Fr2NbBr6 (Fm-3m)

The starting structure is a guess, made by putting other elements into another crystal's structure, with its cell estimated from like compounds, by learned potentials and a fit to DFT's volumes.

Method
Structure relaxed by r2SCAN in our DFT code. Relaxed separately: PBEsol (our DFT code) and the machine-learned potential PET-MAD-S 1.6.

Computing times, on virtual CPUs of a shared AMD EPYC server
Method | k-points | One run
r2SCAN (our DFT code) | 5×5×5 | 28 s on 1 CPU
r2SCAN (VASP) | 5×5×5 | not given
PBEsol (our DFT code) | 5×5×5 | 24 s on 1 CPU
r2SCAN+SOC (our DFT code) | 5×5×5 | 36 s on 2 CPUs
PET-MAD-S 1.6 | n/a | under 1 s on 1 CPU
One run is the wall time to compute the 9-atom cell from scratch, at fixed geometry with those k-points, plus any analysis of its bands, orbitals and charges, which differs between methods.

The formation energy's elemental references include the Br2 molecule. The density of states is a broadened average over interpolated bands, and can be 20% or more from the value at the Fermi level itself.

Structure
The crystal is cubic (Fm-3m). Its primitive cell in fractional coordinates:
a, b, c = 7.775, 7.775, 7.775 Å; α, β, γ = 60°, 60°, 60°
Br 0.7649 0.2351 0.2351
Br 0.2351 0.7649 0.7649
Br 0.2351 0.7649 0.2351
Br 0.7649 0.2351 0.7649
Br 0.2351 0.2351 0.7649
Br 0.7649 0.7649 0.2351
Nb 0 0 0
Fr 0.25 0.25 0.25
Fr 0.75 0.75 0.75

Properties
Property | Method and value
Formation energy (eV/atom) | r2SCAN gives −1.652, PBEsol gives −1.467, PET-MAD-S 1.6 gives −1.668
Volume per atom (Å³) | r2SCAN gives 36.93, PBEsol gives 34.65, PET-MAD-S 1.6 gives 35.69
Bulk modulus (GPa) | PBEsol gives 11
Density of states at E_F (states/eV per atom) | r2SCAN gives 1.31, PBEsol gives 1.14
Shear modulus (GPa) | PBEsol gives 6

It has no band gap in r2SCAN, and the states at the Fermi level are mainly Nb d. The hybrid HSE06 in our DFT code has no result, as its electronic state failed the program's own checks. The hybrid HISS in our DFT code has no result, as its electronic state failed the program's own checks.

Stability
At 0 K, PBEsol finds no imaginary vibration at the zone centre, though PET-MAD-S 1.6 finds it unstable, with imaginary vibration at the zone centre (down to 76i cm⁻¹).